Relaxed structures: P6/mmm YSi2(10-10) on F-43m GaP(110)

4 cells of YSi2(10-10) on 3 of GaP(110), with [0001] along [1-10]; the film is strained by +0.2% and −3.3% in the plane and +1.2% along its normal. The learned potential PET-MAD placed the film on the substrate, for up to three pairs of terminations. DFT then relaxed up to 6 Å on each side of the interface, with the rest of the substrate held and the rest of the film rigid, and the same atoms of each slab alone.

The strained slab of P6/mmm YSi2(10-10) alone (32 Si and 16 Y atoms), relaxed in r2SCAN+rVV10:
48
Lattice="3.8427 0 0 0 16.3033 0 0 0 25.92" pbc="T T F"
Si 3.035 2.679 6.598
Si 3.035 6.755 6.598
Si 3.035 10.831 6.598
Si 3.035 14.907 6.598
Y 1.114 0.641 7.701
Y 1.114 4.717 7.702
Y 1.114 8.793 7.702
Y 1.114 12.869 7.702
Si 3.035 2.679 8.868
Si 3.035 6.755 8.868
Si 3.035 10.831 8.868
Si 3.035 14.907 8.868
Si 3.035 0.641 10.047
Si 3.035 4.717 10.047
Si 3.035 8.793 10.047
Si 3.035 12.869 10.047
Y 1.114 2.679 11.259
Y 1.114 6.755 11.259
Y 1.114 10.831 11.259
Y 1.114 14.907 11.259
Si 3.035 0.641 12.363
Si 3.035 4.717 12.363
Si 3.035 8.793 12.363
Si 3.035 12.869 12.363
Si 3.035 2.679 13.558
Si 3.035 6.755 13.558
Si 3.035 10.831 13.558
Si 3.035 14.907 13.558
Y 1.114 0.641 14.68
Y 1.114 4.717 14.68
Y 1.114 8.793 14.68
Y 1.114 12.869 14.68
Si 3.037 2.677 15.887
Si 3.037 6.753 15.887
Si 3.037 10.829 15.887
Si 3.037 14.904 15.887
Si 3.036 0.64 17.097
Si 3.036 4.716 17.097
Si 3.036 8.792 17.097
Si 3.036 12.867 17.097
Y 1.115 2.679 18.296
Y 1.115 6.755 18.296
Y 1.115 10.831 18.296
Y 1.115 14.907 18.296
Si 3.035 0.639 19.384
Si 3.035 4.715 19.384
Si 3.035 8.791 19.384
Si 3.035 12.867 19.384
